Relaxed structures from a DFT study of one Na atom on free-standing pristine monolayer 1T-PtS2

They can include metastable forms and reference structures, such as a clean host or a free molecule. Learned potentials proposed many of the starting structures, and made any amorphous part.

A slab (NaPt16S32, net moment 1 μB), relaxed in r2SCAN+rVV10:
49
Lattice="14.0943 0 0 -7.0471 12.206 0 0 0 16" pbc="T T F"
S 0.879 2.542 5.8
S 7.92 2.544 5.773
S 11.458 2.546 5.78
S 4.408 2.554 5.772
S -0.877 5.599 5.793
S 2.635 5.599 5.794
S 6.156 5.587 5.771
S 9.693 5.601 5.781
S -2.645 8.647 5.799
S 0.879 8.641 5.793
S 4.406 8.65 5.8
S 7.927 8.639 5.792
S -4.402 11.701 5.794
S -0.878 11.696 5.777
S 2.635 11.693 5.774
S 6.156 11.704 5.793
Pt 2.661 1.533 7.04
Pt 6.156 1.523 7.024
Pt 9.7 1.518 7.024
Pt 13.193 1.532 7.045
Pt 0.879 4.579 7.045
Pt 4.403 4.577 7.031
Pt 7.924 4.591 7.024
Pt 11.449 4.578 7.031
Pt -0.882 7.63 7.046
Pt 2.642 7.631 7.045
Pt 6.172 7.607 7.04
Pt 9.684 7.612 7.044
Pt -2.63 10.694 7.042
Pt 0.878 10.682 7.031
Pt 4.387 10.699 7.042
Pt 7.923 10.681 7.018
S 0.871 0.501 8.298
S 4.408 0.512 8.294
S 7.927 0.515 8.266
S 11.452 0.51 8.304
S -0.891 3.567 8.29
S 2.65 3.567 8.29
S 6.169 3.559 8.266
S 9.683 3.558 8.265
S -2.644 6.603 8.29
S 0.88 6.613 8.295
S 4.404 6.602 8.288
S 7.928 6.611 8.3
S -4.416 9.665 8.296
S -0.874 9.668 8.291
S 2.632 9.67 8.289
S 6.168 9.67 8.301
Na 7.907 10.679 10.229

A slab (NaPt16S32, net moment 1 μB), relaxed in r2SCAN+rVV10:
49
Lattice="14.0943 0 0 -7.0471 12.206 0 0 0 16" pbc="T T F"
S 0.905 2.561 5.786
S 4.476 2.587 5.752
S 7.922 2.587 5.751
S 11.495 2.561 5.787
S -0.847 5.619 5.785
S 2.673 5.618 5.784
S 6.2 5.571 5.751
S 9.726 5.618 5.784
S -2.607 8.667 5.785
S 0.913 8.667 5.785
S 4.437 8.678 5.787
S 7.963 8.678 5.787
S -4.378 11.713 5.787
S -0.847 11.716 5.785
S 2.685 11.713 5.787
S 6.2 11.719 5.783
Pt -0.847 1.55 7.035
Pt 2.689 1.555 7.023
Pt 6.2 1.551 7.023
Pt 9.711 1.555 7.022
Pt -2.611 4.599 7.032
Pt 0.917 4.6 7.032
Pt 4.441 4.597 7.022
Pt 7.959 4.597 7.022
Pt -4.371 7.649 7.032
Pt 2.677 7.649 7.032
Pt 6.2 7.637 7.022
Pt -0.847 7.651 7.035
Pt -6.13 10.701 7.035
Pt -2.607 10.704 7.032
Pt 0.914 10.704 7.033
Pt 4.437 10.701 7.035
S 0.883 0.512 8.312
S 4.445 0.537 8.273
S 7.955 0.537 8.273
S 11.519 0.511 8.313
S -0.847 3.583 8.281
S 2.686 3.585 8.273
S 6.2 3.582 8.27
S 9.714 3.585 8.272
S -2.611 6.632 8.282
S 0.916 6.632 8.283
S 4.441 6.624 8.272
S 7.96 6.624 8.272
S -4.37 9.685 8.282
S -0.847 9.687 8.283
S 2.676 9.685 8.282
S 6.201 9.723 8.313
Na 6.201 11.718 10.249

A slab (NaPt16S32, net moment 1 μB), relaxed in r2SCAN+rVV10:
49
Lattice="14.0943 0 0 -7.0471 12.206 0 0 0 16" pbc="T T F"
Na 6.161 9.666 5.75
S 4.4 2.545 7.716
S 7.928 2.545 7.716
S 0.876 2.554 7.728
S 11.452 2.554 7.727
S -0.882 5.596 7.731
S 2.631 5.592 7.726
S 6.164 5.596 7.717
S 9.698 5.593 7.727
S -2.637 8.64 7.727
S 0.872 8.64 7.726
S 4.434 8.667 7.687
S 7.891 8.667 7.686
S -4.407 11.699 7.718
S -0.883 11.696 7.716
S 2.641 11.699 7.717
S 6.164 11.661 7.687
Pt -0.883 1.54 8.978
Pt 2.64 1.529 8.968
Pt 6.164 1.527 8.964
Pt 9.688 1.529 8.967
Pt -2.642 4.58 8.978
Pt 0.876 4.581 8.978
Pt 4.401 4.578 8.966
Pt 7.928 4.578 8.966
Pt -4.393 7.623 8.977
Pt -0.883 7.627 8.978
Pt 2.629 7.622 8.976
Pt 6.163 7.628 8.964
Pt -6.167 10.683 8.965
Pt -2.643 10.68 8.967
Pt 0.878 10.68 8.966
Pt 4.401 10.683 8.965
S 0.881 0.499 10.214
S 4.404 0.511 10.214
S 7.924 0.511 10.214
S 11.447 0.5 10.213
S -0.883 3.605 10.249
S 2.644 3.559 10.216
S 6.164 3.559 10.213
S 9.684 3.56 10.215
S 0.842 6.592 10.248
S 4.411 6.615 10.212
S 7.917 6.617 10.211
S -4.414 9.67 10.212
S -0.883 9.668 10.215
S 2.649 9.67 10.212
S 6.164 9.664 10.216
S -2.604 6.589 10.25
